Relaxed surfaces of Ba5Ru4O15 (R-3m)

Miller indices refer to the conventional cell with roughly a = 5.8 Å, c = 35.4 Å. A slab's termination, or an adsorbate's site, needn't be the most stable one. Unless it was free, the lattice is the bulk crystal's, which may come from another functional.

A (01-12) slab (15 Ba, 45 O and 12 Ru atoms), relaxed in r2SCAN with the first 24 atoms held:
72
Lattice="5.7833 0 0 0 12.6303 0 0 0 29.3801" pbc="T T F"
O 0 11.306 12.73
Ba 2.892 11.306 12.73
Ba 0 8.314 13.641
O 1.538 6.075 13.948
O 4.245 6.075 13.948
O 2.892 8.624 13.9
O 0 3.203 14.082
Ba 2.892 3.542 14.064
O 1.301 0.63 14.218
O 4.483 0.63 14.218
Ru 0 11.883 14.619
Ru 2.892 6.802 14.958
O 1.446 10.644 15.145
O 4.338 10.644 15.145
Ru 0 1.856 15.333
Ru 2.892 9.406 15.672
O 1.591 8.028 16.073
O 4.192 8.028 16.073
Ba 0 5.116 16.227
O 2.892 5.455 16.209
O 1.353 2.583 16.343
O 4.43 2.583 16.343
O 0 0.034 16.391
Ba 2.892 0.344 16.65
O 2.892 12.31 8.099
Ba 0 0.127 8.166
Ba 2.892 9.679 8.99
O 0 10.056 9.033
O 2.892 4.549 9.133
O 1.39 7.426 9.122
O 4.393 7.426 9.122
O 1.554 1.917 9.303
O 4.229 1.917 9.303
Ba 0 4.926 9.366
Ru 2.892 0.594 9.76
Ru 0 8.16 10.058
Ru 2.892 3.19 10.36
O 1.424 12.023 10.414
O 4.36 12.023 10.414
Ru 0 10.752 10.863
O 1.314 9.367 11.207
O 4.469 9.367 11.207
O 0 6.823 11.338
O 1.535 3.961 11.372
O 4.248 3.961 11.372
Ba 2.892 6.432 11.398
O 2.892 1.483 11.55
Ba 0 1.715 11.816
Ba 0 10.027 17.523
O 2.892 9.977 17.566
Ba 2.892 6.961 18.495
O 0 7.261 18.585
Ba 0 2.203 18.824
O 1.357 4.667 18.844
O 4.427 4.667 18.844
O 2.892 1.861 18.879
O 1.587 11.923 19.08
O 4.196 11.923 19.08
Ru 2.892 10.515 19.505
Ru 0 5.402 19.881
O 1.405 9.33 19.95
O 4.379 9.33 19.95
Ru 2.892 0.543 20.175
Ru 0 8.022 20.29
O 1.278 6.716 20.793
O 4.505 6.716 20.793
Ba 2.892 3.74 20.908
O 1.49 1.294 21.104
O 4.293 1.294 21.104
O 0 4.092 21.122
O 2.892 11.365 21.212
Ba 0 11.753 21.274

A (0001) slab (5 Ba, 15 O and 4 Ru atoms), relaxed in r2SCAN:
24
Lattice="5.7833 0 0 -2.8917 5.0085 0 0 0 25.8922" pbc="T T F"
Ba 0 0 8.248
O 2.892 0.063 8.284
O 1.5 2.473 8.284
O 4.283 2.473 8.284
Ru 2.892 1.67 9.15
Ba 0 3.339 10.391
O 1.581 0.913 10.661
O 4.203 0.913 10.661
O 2.892 3.183 10.661
Ru 2.892 1.67 11.877
Ba 0 0 12.946
O 2.892 0 12.947
O -1.446 2.504 12.947
O 1.446 2.504 12.947
Ru 0 3.339 14.017
O 0 1.825 15.232
O -1.311 4.096 15.232
O 1.311 4.096 15.232
Ba 2.892 1.67 15.502
Ru 0 3.339 16.744
Ba 0 0 17.645
O -1.391 2.536 17.609
O 1.391 2.536 17.609
O 0 4.946 17.609

A (11-23) slab (20 Ba, 60 O and 16 Ru atoms), relaxed in r2SCAN with the first 40 atoms held:
96
Lattice="10.017 0 0 -1.6695 12.5194 0 0 0 28.5329" pbc="T T F"
O 1.837 2.216 11.979
Ba 6.678 2.573 12.064
O 4.258 10.003 12.192
Ru 3.339 3.654 12.32
O 4.902 4.596 12.544
O -0.751 9.936 12.475
Ba 0 4.91 12.618
O 0.835 12.185 12.86
O 5.843 12.185 12.86
Ba 3.339 6.942 13.101
O 4.09 1.916 13.245
O 8.454 7.256 13.175
Ru 0 8.198 13.399
O 9.098 1.848 13.527
Ba 6.678 9.278 13.656
O 1.502 9.636 13.74
O 2.558 4.283 13.861
O 7.566 4.24 14.041
Ru 0 10.825 14.023
Ba 3.339 11.852 14.266
O 8.348 11.852 14.266
Ru 8.348 0.359 14.51
O 0.781 6.943 14.492
O 5.79 6.9 14.672
O 6.846 1.548 14.792
Ba 1.67 1.906 14.877
O -0.751 9.335 15.006
Ru 8.348 2.986 15.134
O 4.258 9.268 15.288
O -0.107 3.928 15.357
Ba 5.009 4.242 15.432
O 0.835 11.518 15.673
O 5.843 11.518 15.673
Ba 8.348 6.274 15.914
O 3.446 6.588 15.989
O 9.098 1.248 16.058
Ru 5.009 7.53 16.213
O 4.09 1.181 16.34
Ba 1.67 8.61 16.469
O 6.51 8.968 16.554
O 6.74 1.859 7.791
O 7.062 5.427 8.046
O 9.167 3.22 8.083
Ba 5.009 0.414 8.77
Ru 8.143 4.508 8.974
Ru 8.036 1.962 9.071
O 5.915 8.112 9.141
Ba 1.389 3.207 9.497
O -0.328 5.366 9.554
O 4.187 10.617 9.655
Ba 4.963 5.702 10.01
O 2.552 0.2 10.103
O 7.336 0.476 10.098
O 3.468 7.924 10.423
O 9.286 2.317 10.524
Ba 8.204 7.524 10.521
Ru 5.033 8.912 10.514
O 4.065 2.509 10.635
O 7.49 4.838 10.72
O 6.531 10.346 10.89
Ba 1.835 9.99 11.052
O 2.529 4.913 11.176
Ru 5.027 11.49 11.202
Ba 9.982 0.045 11.488
O 3.314 12.491 11.477
Ru 3.32 0.993 11.655
O 5.801 7.642 11.694
O 0.744 7.591 11.807
O 7.602 3.572 16.722
O 2.529 3.577 16.781
Ru 5.013 10.199 16.91
O 3.377 11.242 17.036
Ba 8.336 11.342 17.039
O 5.808 6.282 17.375
Ru 1.703 12.2 17.36
O 1.841 0.873 17.596
Ba 6.466 1.119 17.606
O 0.843 6.21 17.826
O 4.311 8.636 17.832
Ru 3.294 2.334 17.989
Ba 0.136 3.601 18.015
O -0.963 8.992 17.956
O 4.873 3.3 18.07
O 5.944 10.968 18.326
O 0.96 10.737 18.389
Ba 3.402 5.533 18.509
O 4.094 0.652 18.806
O 8.58 6.012 18.769
Ba 6.776 8.16 19.078
O 2.41 3.152 19.354
O 1.302 8.149 19.422
Ru -0.032 9.518 19.431
Ru 0.136 6.6 19.526
O -0.892 7.945 20.37
O -0.938 10.55 20.451
O 0.728 5.412 20.554

A (01-15) slab (15 Ba, 45 O and 12 Ru atoms), relaxed in r2SCAN with the first 30 atoms held:
72
Lattice="5.7833 0 0 2.8917 14.7667 0 0 0 29.3152" pbc="T T F"
O 5.783 3.528 12.364
Ba 5.783 12.251 12.474
O 2.892 0.61 12.592
Ba 5.783 0.61 12.592
Ba 2.892 3.736 12.71
O 2.892 12.46 12.82
O 1.353 5.953 13.152
O 4.43 5.953 13.152
Ru 2.892 10.392 13.223
Ba 5.783 8.383 13.871
O 2.892 8.71 13.965
Ru 2.892 0.537 14.566
O 1.591 1.97 14.637
O 4.192 1.97 14.637
O 4.192 11.186 14.678
O 7.374 11.186 14.678
Ru 2.892 12.619 14.75
O 4.338 13.961 14.658
O 7.229 13.961 14.658
O 2.892 4.446 15.35
Ba 5.783 4.773 15.444
Ru 2.892 2.764 16.092
O 4.43 7.203 16.163
O 7.137 7.203 16.163
O 2.892 0.696 16.495
Ba 2.892 9.42 16.605
O 2.892 12.546 16.723
Ba 5.783 12.546 16.723
Ba 5.783 0.905 16.841
O 5.783 9.628 16.951
O 4.319 12.95 7.97
O 7.247 12.95 7.97
Ba 5.783 0.388 8.502
O 5.783 3.149 8.52
O 2.892 0.622 8.686
Ba 2.892 3.496 8.76
Ru 5.783 13.219 8.983
Ba 2.892 11.613 9.907
O 5.783 11.604 9.863
Ru 5.783 3.385 10.398
O 1.34 4.801 10.472
O 4.444 4.801 10.472
O 4.47 14.021 10.516
O 7.097 14.021 10.516
Ru 2.892 0.681 10.627
O 1.459 2.038 10.582
O 4.324 2.038 10.582
O 5.783 7.299 11.271
Ba 2.892 7.459 11.552
Ru 5.783 5.582 11.918
O 4.231 10.029 12.008
O 7.336 10.029 12.008
O 1.556 3.138 17.308
O 4.227 3.138 17.308
Ru 5.783 7.497 17.417
Ba 2.892 5.697 17.786
O 5.783 5.801 18.067
O 4.512 8.372 18.753
O 7.055 8.372 18.753
Ru 5.783 9.795 18.794
Ru 2.892 12.436 18.759
O 4.192 13.897 18.8
O 7.375 13.897 18.8
O 4.385 11.144 18.858
O 7.181 11.144 18.858
Ba 2.892 1.649 19.41
O 5.783 1.607 19.385
Ru 5.783 0.024 20.309
O 2.892 12.721 20.627
Ba 5.783 12.922 20.834
O 1.479 0.309 21.311
O 4.304 0.309 21.311

A (11-20) slab (20 Ba, 60 O and 16 Ru atoms), relaxed in r2SCAN with the first 38 atoms held:
96
Lattice="10.017 0 0 3.339 12.1809 0 0 0 27.3667" pbc="T T F"
Ba 0 0 12.238
O 5.009 0 12.238
Ru 3.339 1.055 12.238
O 1.837 2.278 12.238
Ba 6.678 2.645 12.238
Ru 3.339 3.755 12.238
O 4.902 4.724 12.238
Ba 10.017 5.046 12.238
Ba 3.339 7.135 12.238
O 8.454 7.457 12.238
Ru 10.017 8.426 12.238
Ba 6.678 9.536 12.238
O 11.519 9.903 12.238
Ru 10.017 11.126 12.238
O 4.09 2.278 13.538
O 9.266 9.903 13.538
O 2.558 4.724 13.591
O 10.798 7.457 13.591
O 2.504 0 13.683
O 7.513 0 13.683
O 9.098 2.278 13.828
O 7.566 4.724 13.776
O 5.79 7.457 13.776
O 4.258 9.903 13.828
O 0 0 15.129
Ba 5.009 0 15.129
Ru 8.348 1.055 15.129
O 6.846 2.278 15.129
Ba 1.67 2.645 15.129
Ru 8.348 3.755 15.129
O 9.91 4.724 15.129
Ba 5.009 5.046 15.129
Ba 8.348 7.135 15.129
O 3.446 7.457 15.129
Ru 5.009 8.426 15.129
Ba 11.687 9.536 15.129
O 6.51 9.903 15.129
Ru 5.009 11.126 15.129
O 5.913 7.174 7.914
O 7.521 4.681 8.017
O 4.284 9.658 8.019
O 9.127 2.155 8.091
O 6.237 11.608 8.174
O 10.855 11.835 8.305
Ru 5.218 8.422 9.01
Ba 8.491 6.858 9.228
Ru 8.332 0.979 9.317
O 6.81 2.21 9.343
Ru 8.357 3.653 9.271
Ru 4.984 11.093 9.293
Ba 5.125 0.064 9.413
O 9.933 4.645 9.375
Ba 5.227 4.795 9.371
Ba 1.442 2.519 9.527
Ba 11.859 9.731 9.509
O 3.357 12.102 9.591
O 6.821 8.805 9.741
O 4.2 7.185 9.836
O 7.534 4.725 10.63
O 4.369 9.745 10.557
O 9.118 2.308 10.673
O 2.562 4.69 10.838
O 10.829 7.497 10.827
O 5.883 12.128 10.835
O 7.524 0.042 10.927
O 4.076 2.284 10.88
O 9.302 9.918 10.894
O 2.515 0.042 16.439
O 9.085 2.284 16.486
O 7.571 4.69 16.528
O 5.821 7.497 16.54
O 4.293 9.918 16.472
O 10.891 12.128 16.531
O 4.109 2.308 16.694
O 2.526 4.725 16.736
O 9.378 9.745 16.809
O 9.209 7.185 17.53
O 11.829 8.805 17.626
Ba 6.451 2.519 17.84
O 8.365 12.102 17.775
Ba 6.85 9.731 17.858
Ba 0.117 0.064 17.954
Ru 3.323 0.979 18.05
O 1.802 2.21 18.023
O 4.924 4.645 17.992
Ba 10.235 4.795 17.996
Ru 3.348 3.653 18.096
Ba 3.483 6.858 18.138
Ru 9.993 11.093 18.074
Ru 10.227 8.422 18.357
O 5.847 11.835 19.062
O 11.246 11.608 19.193
O 4.118 2.155 19.276
O 2.513 4.681 19.35
O 9.292 9.658 19.348
O 10.922 7.174 19.453
